Relaxed structures from a DFT study of atomic O adsorbed on fluorinated monoclinic ZrO2(-111), with 18.0 F per nm²

They can include metastable forms and reference structures, such as a clean host or a free molecule. Learned potentials proposed many of the starting structures, and made any amorphous part.

A slab (F48O49Zr36), relaxed in r2SCAN+rVV10 with the first 48 atoms held:
133
Lattice="11.9703 0 0 -4.9808 11.1149 0 0 0 28" pbc="T T F"
F 9.416 1.998 5.005
F 3.769 5.708 5.004
F -1.879 9.416 5
F 6.556 1.361 5.582
F 0.907 5.067 5.582
F 7.224 8.771 5.582
F 2.499 2.95 5.812
F 8.819 6.657 5.812
F 3.168 10.36 5.813
F -0.054 2.424 5.918
F 6.268 6.127 5.92
F 0.618 9.832 5.919
F 1.662 0.015 6.116
F 7.983 3.722 6.116
F 2.332 7.427 6.116
F 10.669 0.321 6.457
F 5.018 4.027 6.457
F -0.633 7.733 6.457
Zr 9.733 2.516 6.792
Zr 4.082 6.221 6.792
Zr -1.568 9.925 6.79
O 4.276 0.652 6.855
O -1.375 4.358 6.854
O 4.945 8.062 6.856
Zr 6.382 0.217 7.083
Zr 0.731 3.923 7.081
Zr 7.05 7.628 7.082
Zr 3.832 2.529 7.253
Zr -1.818 6.235 7.253
Zr 4.502 9.94 7.253
F 8.421 0.907 7.529
F 2.77 4.612 7.528
F -2.88 8.319 7.529
Zr 0.495 0.382 7.725
Zr 6.815 4.087 7.724
Zr 1.165 7.793 7.724
F 1.828 2.098 7.913
F 8.149 5.802 7.914
F 2.499 9.507 7.915
O 5.924 2.207 7.965
O 0.273 5.912 7.965
O 6.593 9.617 7.966
O -0.662 2.122 8.224
O 5.658 5.827 8.225
O 0.008 9.533 8.225
O 8.57 3.279 8.473
O 2.92 6.984 8.473
O -2.73 10.69 8.473
O 3.857 2.986 9.171
O -1.805 6.662 9.203
O 4.52 10.391 9.233
O 6.662 0.186 9.506
O 0.984 3.933 9.501
O 7.327 7.663 9.545
O 0.232 0.297 9.843
O 6.543 4.025 9.802
O 0.9 7.701 9.838
Zr 5.58 1.992 10.091
Zr -0.105 5.717 10.131
Zr 6.206 9.457 10.184
O 4.26 0.441 10.265
O 4.911 7.878 10.293
Zr 0.406 9.769 10.309
Zr -0.274 2.353 10.36
O -1.404 4.158 10.412
Zr 6.056 6.078 10.356
Zr 8.575 3.516 10.482
Zr 2.965 7.235 10.537
Zr -2.681 10.947 10.529
O 9.757 1.74 10.591
O 4.103 5.433 10.612
O -1.555 9.144 10.577
Zr 2.779 3.874 10.712
Zr 8.442 0.196 10.836
Zr -2.877 7.606 10.768
O 1.811 1.9 11.032
O 8.128 5.607 11.056
O 2.462 9.304 11.075
O 7.361 1.977 11.157
O 1.67 5.639 11.336
O -3.953 9.406 11.372
O 4.438 2.849 11.604
O -1.171 6.634 11.688
O 5.168 10.37 11.795
O -0.16 2.603 12.442
O 6.15 6.56 12.408
O 0.457 10.132 12.409
F 6.413 4.099 12.585
O 3.321 7.392 12.641
O 2.762 0.1 12.672
O 9.122 3.836 12.726
O 2.499 3.702 12.894
O -3.198 7.465 12.945
F 0.861 7.531 12.9
O 3.046 11.082 13.03
F 0.27 0.124 13.103
Zr 1.623 1.848 13.141
Zr 2.254 9.175 13.149
F 5.778 1.448 13.233
Zr 7.838 5.601 13.161
F -0.038 4.991 13.37
Zr 4.67 3.399 13.487
F 6.377 8.782 13.523
Zr -1.11 7.096 13.628
Zr 2.027 5.691 13.751
Zr 5.195 10.787 13.823
Zr -3.576 9.455 13.871
O 8.397 3.601 13.991
O 4.137 5.247 13.995
O -1.473 9.015 13.974
Zr -0.558 10.846 13.987
O 9.79 1.581 14.099
Zr 4.969 7.093 14.107
Zr -1.264 3.352 14.176
F 4.078 9.088 14.28
F 3.549 1.858 14.395
F -2.292 5.631 14.457
Zr 7.587 1.552 14.699
F 1.001 9.437 14.735
F 0.517 2.272 14.808
F 6.692 5.902 14.782
F 6.042 3.125 14.982
F 0.238 6.681 15.048
F 2.775 7.162 14.968
F -2.605 10.897 15.067
F 6.605 10.461 15.221
F 1.834 4.572 15.275
F 5.789 0.584 15.423
F -3.673 8.324 15.389
F 3.575 11.062 15.477
F 5.284 7.6 15.906
F -1.204 3.805 16.004
F 8.107 2.363 16.308

A slab (F48O49Zr36), relaxed in r2SCAN+rVV10 with the first 48 atoms held:
133
Lattice="11.9703 0 0 -4.9808 11.1149 0 0 0 28" pbc="T T F"
F 9.416 1.998 5.005
F 3.769 5.708 5.004
F -1.879 9.416 5
F 6.556 1.361 5.582
F 0.907 5.067 5.582
F 7.224 8.771 5.582
F 2.499 2.95 5.812
F 8.819 6.657 5.812
F 3.168 10.36 5.813
F -0.054 2.424 5.918
F 6.268 6.127 5.92
F 0.618 9.832 5.919
F 1.662 0.015 6.116
F 7.983 3.722 6.116
F 2.332 7.427 6.116
F 10.669 0.321 6.457
F 5.018 4.027 6.457
F -0.633 7.733 6.457
Zr 9.733 2.516 6.792
Zr 4.082 6.221 6.792
Zr -1.568 9.925 6.79
O 4.276 0.652 6.855
O -1.375 4.358 6.854
O 4.945 8.062 6.856
Zr 6.382 0.217 7.083
Zr 0.731 3.923 7.081
Zr 7.05 7.628 7.082
Zr 3.832 2.529 7.253
Zr -1.818 6.235 7.253
Zr 4.502 9.94 7.253
F 8.421 0.907 7.529
F 2.77 4.612 7.528
F -2.88 8.319 7.529
Zr 0.495 0.382 7.725
Zr 6.815 4.087 7.724
Zr 1.165 7.793 7.724
F 1.828 2.098 7.913
F 8.149 5.802 7.914
F 2.499 9.507 7.915
O 5.924 2.207 7.965
O 0.273 5.912 7.965
O 6.593 9.617 7.966
O -0.662 2.122 8.224
O 5.658 5.827 8.225
O 0.008 9.533 8.225
O 8.57 3.279 8.473
O 2.92 6.984 8.473
O -2.73 10.69 8.473
O 3.841 2.968 9.187
O -1.798 6.678 9.195
O 4.52 10.389 9.207
O 6.638 0.182 9.469
O 1.011 3.94 9.498
O 7.319 7.667 9.522
O 0.232 0.29 9.838
O 6.528 4.011 9.83
O 0.898 7.707 9.839
Zr 5.567 2.015 10.109
Zr -0.1 5.711 10.116
Zr 6.229 9.449 10.155
O 4.261 0.453 10.33
Zr -0.293 2.354 10.326
O -1.383 4.146 10.298
Zr 6.039 6.074 10.331
O 4.917 7.902 10.323
Zr 0.403 9.761 10.345
O 9.729 1.725 10.537
Zr -2.675 10.95 10.543
Zr 8.589 3.525 10.554
O 4.065 5.457 10.562
Zr 2.95 7.266 10.551
O -1.555 9.147 10.597
Zr 8.407 0.194 10.707
Zr 2.775 3.898 10.72
Zr -2.888 7.58 10.753
O 8.084 5.616 11.018
O 1.761 1.921 11.053
O 2.435 9.315 11.118
O 7.331 1.932 11.174
O 1.658 5.658 11.359
O -3.95 9.386 11.355
O 4.462 2.948 11.655
O -1.2 6.593 11.665
O 5.159 10.421 11.738
O -0.344 2.45 12.45
O 6.067 6.33 12.394
O 0.49 10.148 12.467
O 9.092 3.889 12.618
O 2.729 0.133 12.707
O 3.346 7.441 12.653
O 2.413 3.71 12.901
O -3.267 7.383 12.903
F 0.801 7.512 12.88
F 0.298 0.046 13.028
F 6.463 3.853 13.037
O 3.226 10.967 12.979
Zr 1.542 1.847 13.149
Zr 7.831 5.465 13.15
F -0.103 4.907 13.345
Zr 2.155 9.102 13.304
F 5.59 1.502 13.44
F 6.354 8.697 13.396
Zr 4.498 3.415 13.582
Zr -1.193 7.012 13.597
Zr 5.294 10.84 13.709
Zr 1.915 5.691 13.785
O -1.533 8.949 13.784
Zr -3.578 9.361 13.825
Zr 10.445 3.26 14.048
Zr 4.963 7.103 14.049
Zr -0.616 10.813 14.049
O 4.016 5.298 14.056
O 2.436 11.046 14.185
O 9.522 1.457 14.389
F 4.164 9.215 14.382
F 3.34 1.903 14.472
F -2.405 5.599 14.478
F 0.373 2.115 14.768
F 6.711 5.981 14.765
F 0.72 9.318 14.831
F 2.526 7.405 14.853
F 8.192 3.568 14.972
F 0.173 6.589 15.017
Zr 7.249 1.794 15.142
F 6.653 10.351 15.132
F -2.533 10.722 15.118
F 5.664 3.137 15.348
F 1.799 4.561 15.303
F -3.673 8.235 15.349
F 5.474 0.568 15.638
F -1.19 3.833 15.823
F 5.058 7.414 15.919
F 7.756 1.408 16.884

A slab (F48O48Zr36), relaxed in r2SCAN+rVV10 with the first 48 atoms held:
132
Lattice="11.9703 0 0 -4.9808 11.1149 0 0 0 28" pbc="T T F"
F 9.416 1.998 5.005
F 3.769 5.708 5.004
F -1.879 9.416 5
F 6.556 1.361 5.582
F 0.907 5.067 5.582
F 7.224 8.771 5.582
F 2.499 2.95 5.812
F 8.819 6.657 5.812
F 3.168 10.36 5.813
F -0.054 2.424 5.918
F 6.268 6.127 5.92
F 0.618 9.832 5.919
F 1.662 0.015 6.116
F 7.983 3.722 6.116
F 2.332 7.427 6.116
F 10.669 0.321 6.457
F 5.018 4.027 6.457
F -0.633 7.733 6.457
Zr 9.733 2.516 6.792
Zr 4.082 6.221 6.792
Zr -1.568 9.925 6.79
O 4.276 0.652 6.855
O -1.375 4.358 6.854
O 4.945 8.062 6.856
Zr 6.382 0.217 7.083
Zr 0.731 3.923 7.081
Zr 7.05 7.628 7.082
Zr 3.832 2.529 7.253
Zr -1.818 6.235 7.253
Zr 4.502 9.94 7.253
F 8.421 0.907 7.529
F 2.77 4.612 7.528
F -2.88 8.319 7.529
Zr 0.495 0.382 7.725
Zr 6.815 4.087 7.724
Zr 1.165 7.793 7.724
F 1.828 2.098 7.913
F 8.149 5.802 7.914
F 2.499 9.507 7.915
O 5.924 2.207 7.965
O 0.273 5.912 7.965
O 6.593 9.617 7.966
O -0.662 2.122 8.224
O 5.658 5.827 8.225
O 0.008 9.533 8.225
O 8.57 3.279 8.473
O 2.92 6.984 8.473
O -2.73 10.69 8.473
O 3.85 2.966 9.183
O -1.796 6.678 9.193
O 4.509 10.396 9.226
O 6.648 0.191 9.506
O 1.021 3.933 9.494
O 7.318 7.682 9.524
O 0.229 0.284 9.843
O 6.534 4.01 9.828
O 0.906 7.709 9.842
Zr 5.586 2.011 10.105
Zr -0.088 5.707 10.112
Zr 6.194 9.457 10.17
O 4.254 0.454 10.325
Zr -0.283 2.352 10.324
O -1.374 4.149 10.27
Zr 6.042 6.079 10.337
O 4.907 7.89 10.304
Zr 0.395 9.769 10.33
Zr 2.958 7.244 10.545
Zr -2.682 10.946 10.525
O 9.745 1.728 10.57
Zr 8.603 3.535 10.551
O 4.077 5.448 10.575
O -1.58 9.142 10.575
Zr 2.779 3.88 10.724
Zr -2.889 7.57 10.736
Zr 8.426 0.196 10.81
O 1.789 1.898 11.046
O 8.076 5.631 11.007
O 2.445 9.326 11.113
O 7.353 1.953 11.204
O 1.669 5.639 11.351
O -3.984 9.387 11.402
O 4.471 2.936 11.632
O -1.178 6.6 11.656
O 5.123 10.372 11.777
O -0.275 2.496 12.417
O 6.101 6.419 12.406
O 0.418 10.069 12.431
O 9.139 3.974 12.588
O 3.351 7.439 12.647
O 2.663 0.039 12.683
O 2.434 3.674 12.909
F 6.492 3.869 12.915
O -3.225 7.385 12.901
F 0.839 7.469 12.916
Zr 1.522 1.824 13.147
F 5.65 1.392 13.223
Zr 7.835 5.487 13.15
Zr 2.191 9.12 13.203
O 2.939 11.067 13.198
F 0.227 0.034 13.319
F -0.081 4.923 13.345
Zr 4.55 3.377 13.554
Zr -1.149 6.979 13.601
F 6.296 8.783 13.559
Zr -3.533 9.359 13.698
Zr 1.963 5.649 13.799
Zr 5.115 10.789 13.797
O -1.484 8.899 13.899
Zr -1.482 3.336 14.039
O 4.08 5.247 14.01
Zr -0.64 10.774 14.016
O 9.561 1.558 14.066
Zr 4.953 7.09 14.103
F 3.417 1.817 14.387
F 3.978 9.167 14.434
F -2.396 5.601 14.503
Zr 7.4 1.593 14.557
F 0.411 2.261 14.762
F 6.698 5.914 14.773
F 0.93 9.381 14.779
F 8.219 3.437 14.877
F 2.673 7.197 14.93
F 0.205 6.579 15.038
F 5.813 2.966 15.145
F -2.567 10.738 15.068
F 1.837 4.523 15.315
F 8.149 8.4 15.31
F 5.569 0.527 15.41
F 6.053 10.58 15.456
F -1.261 3.793 15.863
F 5.153 7.466 15.943
F 8.036 0.62 16.032
